Relaxed structures: amorphous SiO2/HfO2 with an oxide layer of 50% Be and 50% Li

Each slab has the added oxide between SiO2 below and HfO2 above. Learned potentials melted, quenched and relaxed it. DFT then relaxed only its middle, for up to 12 steps.

A slab (Be4Hf24Li4O102Si24), relaxed in r2SCAN:
158
Lattice="10.5 0 0 0 10.5 0 0 0 29" pbc="T T F"
O 4.485 0.013 5.474
O 4.401 7.62 5.537
O 4.502 2.638 6.02
O 2.312 8.982 6.114
Si 3.951 9.093 6.073
O 3.802 5.15 6.216
Si 5.057 1.201 6.471
O 6.688 1.162 6.636
O 2.048 3.235 6.848
Si 4.222 6.594 6.817
Si 3.596 3.694 6.864
O 0.42 6.954 7.251
Si 1.615 8.083 7.323
O 8.996 0.065 7.523
O 10.227 4.294 7.474
O 4.698 9.013 7.537
O 5.656 6.439 7.56
O 8.428 6.353 7.749
O 2.917 7.122 7.732
Si 0.862 3.185 7.948
Si 7.608 0.792 7.952
O 4.47 0.941 7.988
Si 9.959 5.845 7.99
O 0.477 1.61 8.131
O 0.916 9.347 8.124
Si 10.395 0.1 8.385
O 4.059 3.789 8.412
Si 6.963 6.134 8.452
O 6.933 4.547 8.742
Si 5.059 10.08 8.684
O 8.03 2.126 8.823
O 6.671 10.283 8.851
O 1.39 3.783 9.375
O 10.158 5.777 9.616
Si 7.299 3.274 9.681
O 6.986 7.106 9.789
O 4.248 9.498 9.929
O 10.067 0.026 9.95
O 5.847 2.573 9.97
Si 4.421 3.328 9.962
Si 0.869 4.965 10.378
O 1.93 6.157 10.734
O 3.429 2.342 10.841
O 8.248 3.723 10.847
O 4.627 4.702 10.845
O 0.781 8.575 11.247
Si 0.376 10.141 11.275
Li 8.831 5.324 11.383
Si 6.893 7.415 11.383
O 1.614 0.619 11.542
Si 4.318 9.127 11.499
O 0.298 4.441 11.806
Si 1.741 7.384 11.812
O 5.749 8.459 11.79
Li 9.378 2.858 11.934
Si 3.043 1.278 12.028
O 8.284 8.019 12.014
O 3.194 8.075 11.997
O 6.678 5.95 12.054
O 4.135 0.06 12.184
Si 5.469 4.846 12.239
O 9.685 10.368 12.383
O 6.083 3.412 12.589
Be 1.156 5.085 12.974
O 1.082 6.657 13.114
Si 8.963 9.04 13.1
O 8.297 2.14 13.344
O 4.554 5.335 13.45
O 2.939 1.728 13.558
Si 6.782 2.569 13.774
Be 8.983 0.863 13.865
O 2.122 4.457 13.859
O 10.162 8.478 13.969
O 7.951 9.936 14.02
O 5.858 1.315 14.181
Be 0.042 7.066 14.539
Si 3.479 4.852 14.579
O 9.098 6.201 14.626
O 10.008 0.81 14.995
Hf 4.107 0.98 15.047
Li 8.716 4.159 15.005
Li 0.601 9.776 14.971
O 6.924 3.514 15.089
O 6.587 7.24 15.128
O 4.135 9.503 15.145
O 3.913 3.626 15.545
O 3.488 6.228 15.541
Si 8.095 6.982 15.641
Be 7.885 9.764 15.556
Hf 4.881 7.854 16.004
O 0.667 7.096 16.093
O 8.591 8.507 16.144
O 9.041 3.003 16.533
O 7.762 0.445 16.611
O 1.507 4.237 16.631
O 5.008 1.79 16.718
O 2.575 1.101 16.77
Hf 9.752 0.809 16.947
Hf 6.855 2.497 16.891
O 0.556 9.731 16.87
O 8.383 6.307 17.113
Hf 2.177 6.055 17.206
Hf 3.304 2.972 17.384
O 5.767 9.252 17.393
O 3.271 8.016 17.498
O 5.59 6.675 17.69
Hf 10.059 7.882 17.698
Hf 10.297 3.946 17.81
O 6.31 3.987 18.006
Hf 2.285 9.926 18.017
O 3.41 4.845 18.378
O 0.53 5.974 18.439
O 9.962 2.011 18.544
Hf 7.117 5.583 18.625
O 9.11 9.759 18.615
Hf 7.114 10.095 18.663
O 6.814 1.566 18.815
O 1.47 3.342 19.015
Hf 4.801 8.022 18.991
O 1.053 8.469 18.965
O 8.934 4.712 19.099
O 4.121 2.368 19.292
O 1.555 0.543 19.468
O 3.835 9.822 19.514
O 9.257 7.377 19.72
O 6.698 8.312 19.684
Hf 0.405 2.142 20.348
Hf 3.086 3.952 20.296
O 3.994 6.999 20.384
Hf 5.735 2.089 20.567
Hf 10.452 5.716 20.559
O 6.541 5.803 20.565
Hf 10.389 9.112 20.617
O 6.555 0.071 20.769
O 2.01 5.442 20.914
Hf 2.914 0.351 21.149
O 10.104 3.775 21.195
Hf 7.776 7.394 21.23
O 10.062 0.608 21.291
O 2.162 2.279 21.321
O 4.796 3.903 21.423
O 7.584 2.482 21.487
O 1.629 9.406 21.452
O 0.542 7.317 21.7
Hf 2.633 7.475 21.704
O 8.718 9.073 21.848
O 8.84 5.816 21.936
O 4.63 1.093 21.973
Hf 8.352 0.732 22.407
Hf 5.437 5.616 22.446
O 3.75 9.207 22.404
Hf 5.67 9.658 22.386
Hf 8.476 3.859 22.621
O 6.235 7.686 22.556
O 3.683 6.347 22.948
O 6.822 4.617 23.42
O 9.075 2.203 23.526
O 6.91 0.04 23.577

A slab (Be4Hf24Li4O102Si24), relaxed in r2SCAN:
158
Lattice="10.5 0 0 0 10.5 0 0 0 28" pbc="T T F"
O 0.985 2.749 5.457
O 1.237 5.369 5.584
O 4.037 5.784 5.655
O 2.121 0.061 5.831
O 10.129 0.573 5.832
O 2.299 7.861 5.809
O 9.185 4.072 6.04
O 6.572 4.59 6.143
Si 2.515 6.272 6.132
O 8.583 8.67 6.136
Si 1.067 1.28 6.166
O 7.373 2.01 6.219
Si 0.334 4.105 6.154
O 6.233 7.219 6.203
Si 5.492 5.781 6.469
Si 7.741 3.559 6.671
Si 1.964 9.177 6.706
Si 9.562 9.841 6.745
O 6.373 9.893 6.676
Si 7.108 8.425 6.835
Si 7.122 0.737 7.234
O 0.416 9.106 7.256
O 1.441 1.63 7.735
O 2.531 6.176 7.75
O 8.574 0.166 7.761
O 0.587 4.054 7.755
O 5.068 5.57 8.029
O 2.905 9.26 8.032
O 7.752 3.458 8.326
O 3.155 3.699 8.3
O 7.347 8.009 8.395
O 6.284 1.317 8.491
Si 1.657 3.068 8.472
Si 3.575 5.255 8.584
Si 6.699 2.669 9.308
Si 2.739 9.188 9.632
O 5.4 3.489 9.743
Si 7.751 7.776 9.954
O 1.382 3.054 10.064
O 1.493 8.195 10.063
O 9.232 8.55 10.115
O 2.35 0.178 10.171
O 3.715 5.465 10.176
O 4.157 8.785 10.296
O 7.805 6.277 10.457
O 7.409 2.223 10.698
Li 9.127 0.018 10.765
Si 4.678 4.353 10.926
O 6.678 8.589 10.861
Si 0.14 8.381 10.968
O 5.553 0.378 11.335
Si 5.299 9.259 11.351
Si 1.985 3.115 11.572
Be 7.312 5.475 11.644
O 0.295 9.939 11.559
Si 1.769 0.168 11.691
O 3.587 3.384 11.661
Si 6.834 1.232 11.875
O 5.827 4.956 11.852
O 10.42 7.324 12.131
O 8.102 0.343 12.239
O 1.657 1.667 12.243
O 1.194 4.204 12.465
O 2.741 9.734 12.527
O 4.975 8.849 12.92
O 8.114 5.295 12.995
O 6.369 2.097 13.192
O 8.096 8.484 13.518
Be 8.313 10.104 13.623
Li 6.278 5.168 13.681
Hf 9.26 6.834 13.688
Li 8.559 3.578 13.851
Si 3.44 9.055 13.881
O 2.788 7.572 14.031
Si 0.969 4.156 14.087
O 9.721 0.168 14.325
O 10.386 2.962 14.342
O 5.295 6.559 14.346
O 0.199 5.479 14.639
O 6.881 10.378 14.555
Si 6.243 1.372 14.684
Hf 6.348 8.223 14.695
O 2.469 4.268 14.759
Be 10.17 1.561 14.88
O 2.423 10.141 14.874
Hf 3.489 6.021 15.087
O 0.005 7.776 15.161
O 4.754 1.459 15.332
O 4.486 9.108 15.27
O 7.87 6.817 15.38
Hf 0.532 9.637 15.492
O 7.274 2.257 15.606
Be 0.55 6.459 15.928
O 0.285 1.214 16.263
O 4.709 5.26 16.528
Hf 3.683 0.071 16.559
Li 3.844 3.255 16.598
O 2.13 6.646 16.572
O 6.531 8.368 16.828
O 9.549 9.282 16.926
Hf 8.408 7.547 17.145
O 2.628 1.786 17.248
O 9.971 6.081 17.169
O 1.738 9.462 17.277
Si 1.027 1.902 17.537
O 5.577 0.523 17.551
Hf 6.755 2.216 17.562
O 7.708 4.021 17.752
O 0.368 3.368 17.88
O 5.204 3.317 18.188
Hf 5.744 5.215 18.195
Hf 2.618 7.771 18.173
O 4.126 9.148 18.153
Hf 9.43 4.658 18.371
Hf 6.172 9.432 18.525
O 7.693 6.32 18.689
Hf 10.217 9.537 18.736
O 0.597 0.959 18.816
O 4.293 6.566 18.849
O 8.13 8.923 18.834
O 7.819 1.291 18.877
O 0.753 7.768 18.973
O 2.526 5.237 20.463
O 6.035 5.242 20.459
O 9.533 5.242 20.465
O 2.528 10.486 20.461
O 6.037 10.489 20.459
O 9.538 10.488 20.455
O 6.04 7.765 20.649
O 2.531 2.51 20.661
O 6.034 2.513 20.651
O 9.532 2.516 20.653
O 2.541 7.762 20.658
O 9.543 7.763 20.658
Hf 0.78 1.395 20.944
Hf 4.283 1.398 20.946
Hf 7.785 1.398 20.94
Hf 4.29 6.649 20.945
Hf 7.79 6.649 20.945
Hf 0.79 6.646 20.951
Hf 2.532 3.981 22.046
Hf 6.035 3.983 22.04
Hf 9.532 3.982 22.046
Hf 2.541 9.231 22.047
Hf 6.043 9.231 22.041
Hf 9.543 9.234 22.042
O 0.784 0.02 22.416
O 4.286 0.022 22.414
O 7.794 0.022 22.41
O 0.784 5.271 22.423
O 4.282 5.273 22.412
O 7.781 5.274 22.418
O 0.778 2.829 22.473
O 4.286 2.833 22.471
O 7.781 2.832 22.469
O 0.794 8.078 22.478
O 4.296 8.081 22.473
O 7.789 8.082 22.471

A slab (Be4Hf24Li4O102Si24), relaxed in r2SCAN:
158
Lattice="10.5 0 0 0 10.5 0 0 0 27" pbc="T T F"
O 5.09 1.649 5.026
O 2.459 2.173 5.041
O 3.092 10.142 5.008
O 7.808 2.2 5.291
O 2.63 7.328 5.315
Si 3.602 1.123 5.511
O 10.441 2.784 5.606
O 6.095 4.151 5.552
Si 6.279 2.517 5.742
O 2.141 4.635 5.699
O 9.418 0.23 5.769
O 0.182 6.115 5.761
Si 1.507 3.139 5.938
Si 3.26 8.761 5.858
Si 9.194 1.832 6.067
Si 1.749 6.162 6.091
O 4.846 8.746 6.082
O 8.343 5.433 6.198
O 9.32 8.074 6.325
Si 6.777 5.261 6.543
O 6.265 6.781 6.498
O 7.219 9.412 6.621
Si 9.443 6.507 6.697
Si 8.832 9.543 6.722
Si 6.088 8.315 6.988
O 3.617 1.126 7.142
O 6.202 2.205 7.341
O 2.619 8.9 7.336
O 1.699 2.822 7.533
O 8.988 1.961 7.692
O 1.749 6.509 7.699
O 6.53 4.688 8.042
Si 3.077 2.262 8.169
O 9.324 9.931 8.22
O 4.138 3.494 8.269
O 9.465 6.393 8.329
Si 5.746 3.326 8.419
Si 2.61 7.685 8.411
O 5.972 8.357 8.621
O 3.969 6.852 8.724
Si 9.276 0.916 8.923
Li 0.398 3.48 9.039
O 2.654 1.491 9.535
O 0.161 1.574 9.545
Si 5.111 7.544 9.7
O 2.041 8.075 9.804
O 6.077 2.92 9.917
Si 9.659 6.144 9.924
O 8.219 0.997 10.117
O 0.055 4.851 10.224
O 6.03 6.408 10.323
O 10.065 7.613 10.449
Si 1.392 0.959 10.455
O 0.824 9.974 10.707
O 4.686 8.665 10.786
Si 0.925 8.351 10.921
O 8.434 5.654 10.979
O 5.008 0.83 11.075
Si 5.577 2.334 11.359
Si 7.037 6.329 11.605
Si 8.295 1.339 11.731
Si 4.815 9.903 11.828
O 1.765 1.498 11.937
O 9.487 2.373 12.045
O 4.557 3.376 12.033
O 7.51 7.821 12.005
O 6.939 2.078 12.204
Hf 9.875 4.295 12.333
Be 4.864 4.916 12.309
O 3.703 5.952 12.333
O 1.334 7.767 12.326
O 8.473 10.385 12.444
O 3.375 10.02 12.532
O 1.274 4.321 12.637
O 6.311 5.367 12.624
Li 2.754 2.991 12.827
Be 2.393 5.278 12.934
O 5.99 9.657 12.916
Si 7.534 9.119 12.982
Si 2.274 0.528 13.212
Be 1.96 8.588 13.438
O 1.197 9.957 13.686
Be 3.562 6.656 13.765
O 8.91 4.841 13.925
O 2.92 1.597 14.213
Li 9.879 10.071 14.237
O 3.107 8.016 14.306
O 8.262 8.756 14.346
O 2.886 5.393 14.402
O 6.732 6.655 15.636
O 9.888 0.657 15.739
Hf 7.859 4.991 15.705
O 6.821 3.133 15.845
O 1.296 6.896 16.038
O 1.492 3.309 16.054
O 7.257 10.359 16.219
Hf 2.852 1.769 16.292
Hf 2.561 5.187 16.335
Hf 7.834 8.186 16.299
Hf 2.908 8.361 16.348
O 2.052 10.354 16.264
Hf 8.302 1.643 16.492
O 4.631 9.199 16.542
O 9.193 3.601 16.554
O 3.933 3.733 16.702
O 9.005 6.399 16.69
O 3.74 6.628 17.009
O 9.625 8.79 17.238
O 4.529 1.376 17.268
Hf 0.347 10.418 17.442
Hf 5.68 3.272 17.547
Hf 0.267 3.211 17.645
Hf 0.154 7.032 17.615
Hf 5.802 10.299 17.593
Li 5.569 6.663 17.751
O 6.722 4.921 17.929
O 9.592 1.5 18.042
O 1.652 1.643 18.028
O 1.196 5.097 18.009
O 6.925 1.644 18.096
O 6.837 8.509 18.052
O 1.579 8.575 18.057
O 0.365 3.317 19.712
O 5.615 3.312 19.725
O 0.368 6.819 19.713
O 5.617 6.808 19.725
O 0.37 10.322 19.711
O 5.62 10.317 19.723
O 2.895 3.321 19.909
O 8.142 3.312 19.925
O 2.897 6.819 19.909
O 8.146 6.814 19.92
O 2.899 10.316 19.907
O 8.148 10.315 19.917
Hf 1.782 1.568 20.191
Hf 7.031 1.562 20.212
Hf 1.781 5.069 20.193
Hf 7.031 5.063 20.211
Hf 1.782 8.569 20.193
Hf 7.034 8.564 20.207
Hf 4.364 3.316 21.305
Hf 9.623 3.313 21.304
Hf 4.364 6.815 21.305
Hf 9.621 6.815 21.303
Hf 4.365 10.315 21.304
Hf 9.623 10.316 21.302
O 0.418 1.568 21.669
O 3.219 1.567 21.72
O 5.661 1.562 21.684
O 8.476 1.562 21.737
O 0.417 5.066 21.67
O 3.219 5.069 21.725
O 5.662 5.061 21.684
O 8.477 5.066 21.733
O 0.416 8.57 21.668
O 3.218 8.567 21.728
O 5.66 8.565 21.674
O 8.475 8.566 21.733

A slab (Be4Hf24Li4O102Si24), relaxed in r2SCAN:
158
Lattice="10.5 0 0 0 10.5 0 0 0 28" pbc="T T F"
O 4.387 8.602 5.437
O 2.157 7.042 5.577
O 7.006 9.18 5.602
O 1.742 9.541 5.655
O 4.971 0.527 5.847
O 9.665 8.575 5.864
Si 2.89 8.423 6.012
Si 5.517 9.542 6.154
O 5.868 2.868 6.291
O 2.182 4.626 6.316
O 10.315 5.756 6.257
O 10.125 0.453 6.384
O 7.888 6.806 6.361
Si 8.16 8.385 6.436
O 8.047 4.34 6.461
Si 0.329 9.527 6.474
O 3.144 2.26 6.6
Si 1.388 6 6.554
Si 4.702 1.822 6.758
O 0.4 2.81 6.775
Si 8.85 5.644 6.925
Si 1.938 3.24 7.079
Si 7.188 3.207 7.183
O 8.286 2.009 7.339
Si 9.874 1.693 7.356
O 3.113 8.473 7.629
O 5.635 9.435 7.767
O 8.072 8.752 8.03
O 0.643 9.047 8.012
O 1.496 6.551 8.086
O 4.987 1.571 8.351
O 8.966 5.626 8.549
Si 1.843 8.073 8.553
O 1.97 3.516 8.664
O 6.578 3.609 8.653
O 10.328 1.296 8.841
Si 6.776 9.222 8.894
Si 5.528 2.607 9.504
O 7.379 0.007 9.658
Li 1.724 5.775 9.795
O 6.815 5.887 9.804
O 6.009 8.29 9.942
Si 8.382 5.793 10.069
O 2.02 8.154 10.123
O 4.083 3.013 10.195
Si 2.451 3.239 10.219
Si 0.035 1.186 10.418
O 4.255 6.259 10.527
Si 5.76 6.823 10.586
O 6.42 2.075 10.74
O 0.28 10.115 10.739
O 1.391 2.087 10.761
O 9.023 7.143 10.766
Si 7.563 0.916 10.992
O 9.087 1.547 11.066
O 2.286 4.597 11.076
O 8.727 4.6 11.152
Si 1.371 9.087 11.331
Be 3.512 5.474 11.626
O 6.248 6.885 12.107
O 2.447 10.003 12.063
O 0.648 7.908 12.194
O 7.179 0.15 12.322
Si 9.554 7.484 12.28
Si 8.848 4.607 12.8
O 3.723 5.763 13.105
O 9.612 6.055 13.103
O 8.859 8.609 13.129
O 9.838 3.491 13.389
Be 7.689 9.605 13.393
Li 5.807 0.883 13.455
O 7.407 4.526 13.543
Li 1.081 5.873 13.612
Hf 5.017 7.407 13.556
Hf 2.421 0.211 13.935
O 1.087 1.628 14.04
O 3.463 8.636 14.025
O 6.311 8.894 14.035
O 1.666 4.191 14.304
O 6.991 2.05 14.364
Si 0.501 3.079 14.49
Si 6.625 3.592 14.654
O 4.988 3.651 14.691
O 4.05 0.909 14.811
Li 9.738 9.169 14.971
O 1.324 9.393 14.976
O 8.08 10.213 14.993
Hf 3.397 4.96 15.068
O 1.988 6.66 15.051
O 5.154 6.452 15.217
Si 2.403 8.181 15.211
Be 7.446 1.044 15.448
Be 6.959 9.212 15.377
O 10.377 3.082 15.994
O 7.007 3.915 16.182
O 3.07 3.254 16.422
Hf 4.626 1.92 16.468
O 3.218 8.44 16.609
O 6.503 1.108 16.711
O 10.063 8.25 16.684
O 6.416 8.754 16.715
O 3.616 5.693 17.067
Hf 5.064 7.159 17.154
O 4.309 0.464 17.834
O 8.914 5.234 17.775
O 1.231 0.119 17.881
Hf 10.207 3.612 17.913
O 1.065 5.228 17.936
Hf 10.174 6.77 18
Hf 6.943 4.208 18.121
O 6.224 6.005 18.102
O 8.285 0.083 18.223
Hf 2.92 4.188 18.202
Hf 9.983 9.644 18.209
Hf 6.378 10.096 18.18
Hf 2.815 9.571 18.253
O 4.95 3.231 18.375
O 1.439 2.857 18.716
O 8.447 2.899 18.698
O 1.281 8.109 18.738
O 4.83 8.464 18.721
O 8.746 7.983 18.8
O 3.157 4.179 20.327
O 6.659 4.175 20.326
O 10.157 4.178 20.325
O 3.164 9.424 20.322
O 6.659 9.427 20.324
O 10.165 9.429 20.321
O 6.656 1.65 20.517
O 3.16 1.65 20.513
O 10.158 1.653 20.519
O 3.158 6.899 20.523
O 6.662 6.897 20.514
O 10.154 6.901 20.52
Hf 1.409 2.768 20.805
Hf 4.907 2.77 20.808
Hf 8.406 2.768 20.808
Hf 1.407 8.015 20.805
Hf 4.911 8.016 20.806
Hf 8.408 8.018 20.805
Hf 3.161 0.18 21.904
Hf 6.657 0.182 21.908
Hf 10.159 0.18 21.906
Hf 3.155 5.429 21.913
Hf 6.658 5.431 21.91
Hf 10.153 5.43 21.911
O 1.412 1.326 22.329
O 4.906 1.331 22.335
O 8.406 1.33 22.335
O 1.405 4.134 22.281
O 4.905 4.138 22.282
O 8.406 4.138 22.281
O 1.402 6.576 22.335
O 4.911 6.579 22.333
O 8.404 6.582 22.34
O 1.412 9.384 22.276
O 4.912 9.387 22.279
O 8.412 9.39 22.273

A slab (Be4Hf24Li4O102Si24), relaxed in r2SCAN:
158
Lattice="10.5 0 0 0 10.5 0 0 0 27" pbc="T T F"
O 1.002 2.716 5.129
O 2.104 0.169 5.192
O 9.487 4.816 5.246
O 2.278 7.878 5.151
O 1.642 5.239 5.258
O 3.65 2.209 5.394
O 10.461 9.365 5.454
Si 2.14 1.703 5.744
Si 0.465 4.179 5.671
Si 1.547 9.244 5.733
O 4.192 6.049 5.836
O 9.032 7.354 5.837
O 7.857 9.764 5.8
O 6.905 5.936 5.894
Si 2.596 6.413 5.856
O 5.622 3.816 5.993
Si 8.516 5.862 6.107
O 6.033 1.217 6.166
Si 4.952 2.414 6.342
Si 9.152 8.893 6.265
Si 5.515 5.344 6.509
Si 6.982 0.121 6.868
O 0.287 3.91 7.261
O 1.738 9.137 7.336
O 2.01 1.713 7.38
O 2.138 6.531 7.411
O 8.753 5.523 7.671
O 6.092 9.52 7.698
O 8.085 0.843 7.852
O 4.447 2.524 7.892
O 9.304 9.105 7.901
O 5.449 5.414 8.145
Si 2.284 7.912 8.233
O 3.814 0.083 8.26
Si 3.244 1.565 8.422
Si 9.769 4.477 8.362
O 3.886 8.082 8.482
Si 4.805 9.402 8.669
Si 9.047 10.442 8.838
O 8.861 3.446 9.196
O 10.367 0.75 9.29
O 6.386 2.929 9.418
Si 5.558 4.353 9.378
O 0.185 5.223 9.464
O 1.586 7.929 9.701
O 2.485 1.85 9.79
O 4.165 4.183 10.13
O 8.148 9.93 10.133
O 5.45 9.476 10.155
Si 7.661 3.524 10.269
Si 0.987 1.309 10.438
O 6.781 5.007 10.389
O 0.669 2.955 10.841
Si 6.885 9.166 10.842
O 1.865 10.346 10.845
Si 0.624 4.566 10.895
O 7.119 7.589 11.055
Si 1.763 8.763 11.083
O 2.052 5.293 11.249
Si 3.618 4.907 11.47
Li 9.119 7.138 11.549
O 4.644 6.205 11.612
Be 6.381 6.192 11.559
O 8.101 2.978 11.693
O 10.445 0.925 11.822
O 0.271 8.663 11.934
O 9.951 4.997 11.951
O 2.892 8.268 12.107
O 6.789 9.903 12.36
Li 8.481 1.207 12.463
Be 9.201 3.754 12.557
Be 4.083 7.316 12.65
Si 0.122 10.12 12.738
O 3.631 4.004 12.819
O 6.946 5.612 12.981
O 8.065 7.907 13.543
O 5.314 7.935 13.586
Si 6.691 8.864 13.638
O 9.364 10.242 13.78
O 9.524 3.09 13.906
Be 3.156 4.867 13.948
O 3.357 6.408 13.922
Li 2.091 8.338 13.901
O 1.327 10.186 13.859
Li 2.196 1.363 14.083
Si 7.674 6.426 14.111
O 8.881 5.8 14.928
O 6.569 9.494 15.169
O 3.068 4.319 15.385
Hf 4.652 6.774 15.363
O 3.579 1.417 15.526
O 6.798 6.966 15.471
Hf 10.389 10.237 15.532
O 0.958 1.629 15.567
O 1.052 8.308 15.64
Hf 10.057 3.154 15.719
O 5.641 4.898 15.687
O 3.916 8.68 15.712
O 6.088 1.679 15.75
O 0.538 5.011 15.884
Hf 4.658 3.189 16.059
Hf 4.888 10.442 16.084
Hf 10.106 6.874 16.181
O 9.073 1.153 16.328
O 9.097 8.781 16.291
O 8.402 3.582 16.856
O 3.308 6.59 16.948
Hf 7.139 5.197 17.103
Hf 7.321 8.364 17.069
Hf 2.178 1.487 17.222
Hf 7.445 1.767 17.201
Hf 2.099 4.891 17.164
Hf 2.376 8.482 17.193
O 8.553 6.641 17.454
O 0.918 10.234 17.52
O 3.387 3.184 17.576
O 6.307 10.235 17.621
O 3.482 10.316 17.554
O 0.829 3.169 17.666
O 6.048 3.353 17.688
O 0.919 6.777 17.724
O 5.956 6.868 17.698
O 2.01 1.522 19.308
O 7.257 1.518 19.296
O 2.013 5.02 19.315
O 7.26 5.025 19.299
O 2.01 8.515 19.308
O 7.258 8.517 19.303
O 4.73 1.511 19.497
O 9.986 1.521 19.498
O 4.736 5.014 19.505
O 9.987 5.017 19.502
O 4.734 8.511 19.503
O 9.985 8.519 19.496
Hf 0.604 3.269 19.797
Hf 5.847 3.263 19.78
Hf 0.604 6.768 19.793
Hf 5.853 6.764 19.791
Hf 0.602 10.268 19.788
Hf 5.848 10.264 19.786
Hf 3.266 1.51 20.893
Hf 8.513 1.518 20.882
Hf 3.269 5.011 20.898
Hf 8.514 5.017 20.885
Hf 3.266 8.51 20.894
Hf 8.517 8.518 20.885
O 7.222 3.27 21.248
O 1.974 3.263 21.272
O 4.418 3.258 21.316
O 9.662 3.267 21.318
O 1.974 6.77 21.27
O 4.418 6.76 21.321
O 7.223 6.769 21.264
O 9.663 6.77 21.312
O 1.974 10.267 21.26
O 4.417 10.26 21.318
O 7.222 10.274 21.254
O 9.663 10.268 21.311

A slab (Be4Hf24Li4O102Si24), relaxed in r2SCAN:
158
Lattice="10.5 0 0 0 10.5 0 0 0 28" pbc="T T F"
O 3.56 4.599 5.442
O 1.228 3.155 5.645
O 6.222 5.467 5.697
O 5.62 2.829 5.769
O 1.014 5.761 5.795
O 0.452 0.403 6.04
Si 5.069 4.354 6.089
Si 2.032 4.522 6.094
O 8.871 6.285 6.11
O 6.392 0.08 6.153
O 6.923 8.059 6.218
O 0.21 8.219 6.3
Si 7.275 6.494 6.451
Si 0.953 1.858 6.606
Si 10.4 6.647 6.597
Si 6.131 1.59 6.721
Si 7.186 9.444 7.032
Si 10.399 9.663 6.973
O 8.786 9.761 7.143
O 2.431 1.623 7.216
O 7.603 1.926 7.28
O 10.278 2.245 7.66
O 4.848 4.446 7.696
O 2.263 4.556 7.706
O 5.017 1.381 7.874
O 8.531 4.134 8.036
O 7.056 6.276 8.043
Si 8.781 2.547 8.168
O 0.083 6.417 8.207
Si 3.51 1.493 8.408
O 0.661 9.747 8.418
O 6.623 9.384 8.568
Si 3.548 4.322 8.665
Si 7.683 5.137 8.974
O 3.064 0.186 9.217
O 3.448 2.837 9.312
Si 10.383 5.802 9.697
O 8.998 2.292 9.786
O 0.384 4.23 9.828
O 6.5 4.451 9.821
O 3.371 5.378 9.867
Si 0.964 10.29 9.888
O 8.787 5.781 9.982
O 0.895 1.393 10.109
Si 6.475 9.287 10.165
Be 3.487 9.608 10.217
Si 10.474 2.735 10.424
O 4.87 8.767 10.461
O 2.027 9.137 10.601
O 0.548 6.881 10.735
O 7.393 8.093 10.843
O 10.27 9.546 10.841
O 6.805 0.166 10.859
Si 6.245 4.242 11.436
Si 3.374 5.308 11.505
Si 0.768 8.324 11.464
O 6.733 2.804 11.814
Li 8.653 10.007 11.76
Be 7.131 1.363 11.855
O 4.68 4.437 11.863
O 3.571 6.876 11.941
O 0.078 2.905 12.012
O 6.996 5.572 12.038
Si 4.503 8.18 12.086
O 2.026 4.74 12.185
Si 7.239 7.144 12.199
O 3.848 9.494 12.612
O 5.885 7.805 12.842
O 8.013 0.768 12.987
Si 0.705 4.1 12.961
O 0.915 8.454 13.011
O 9.974 5.169 13.059
O 8.55 7.361 13.141
Li 2.369 9.523 13.727
Li 4.807 10.393 13.988
Si 9.128 6.089 14.099
O 1.056 3.544 14.394
Li 10.156 8.657 14.422
O 6.479 2.462 14.669
O 3.71 3.114 14.747
O 7.832 5.471 14.823
Hf 7.898 0.99 14.893
O 3.332 10.43 15.03
O 10.213 6.681 15.174
O 9.693 10.451 15.191
Be 2.247 3.266 15.319
Si 5.146 2.956 15.391
O 6.5 10.133 15.429
O 5.429 4.317 16.339
O 1.82 1.991 16.529
O 8.985 2.142 16.542
O 2.164 4.506 16.537
O 5.38 6.866 16.49
O 7.847 7.74 16.476
O 4.997 1.836 16.644
O 2.242 7.044 16.639
Hf 7.187 5.69 16.733
Hf 3.335 0.489 16.801
Hf 0.019 0.731 16.823
Hf 0.505 5.79 16.838
Hf 6.02 8.784 16.808
O 9.118 5.052 17.047
Hf 3.814 5.72 17.094
O 1.569 9.976 17.407
O 4.098 9.244 17.569
O 9.285 10.121 17.959
Hf 9.05 3.327 18.223
O 7.124 4.1 18.193
Hf 8.733 8.134 18.245
Hf 2.292 8.275 18.215
Hf 5.492 2.926 18.313
Hf 2.011 3.121 18.29
O 0.221 7.287 18.325
Be 7.891 0.203 18.395
O 3.857 4.173 18.434
O 0.431 4.383 18.439
O 7.014 9.439 18.361
O 3.59 1.641 18.733
O 7.279 1.586 18.706
O 0.201 1.855 18.664
O 7.4 6.704 18.703
O 3.609 6.797 18.745
O 1.946 2.867 20.372
O 5.449 2.871 20.369
O 8.94 2.874 20.373
O 1.962 8.117 20.365
O 5.456 8.12 20.365
O 8.948 8.121 20.371
O 1.951 0.341 20.561
O 5.455 0.345 20.56
O 8.953 0.344 20.563
O 1.955 5.589 20.564
O 5.455 5.592 20.567
O 8.955 5.595 20.574
Hf 3.703 1.459 20.849
Hf 0.202 1.457 20.854
Hf 7.203 1.463 20.852
Hf 0.207 6.705 20.854
Hf 3.706 6.708 20.851
Hf 7.203 6.711 20.857
Hf 1.957 9.37 21.95
Hf 5.456 9.373 21.949
Hf 1.953 4.121 21.957
Hf 5.452 4.121 21.957
Hf 8.95 4.122 21.961
Hf 8.954 9.374 21.954
O 0.197 2.825 22.327
O 3.702 2.828 22.324
O 7.196 2.829 22.329
O 0.212 8.076 22.321
O 3.71 8.078 22.322
O 7.2 8.08 22.329
O 0.205 0.016 22.38
O 3.704 0.02 22.374
O 7.206 0.023 22.377
O 0.207 5.267 22.387
O 3.701 5.271 22.382
O 7.201 5.272 22.386
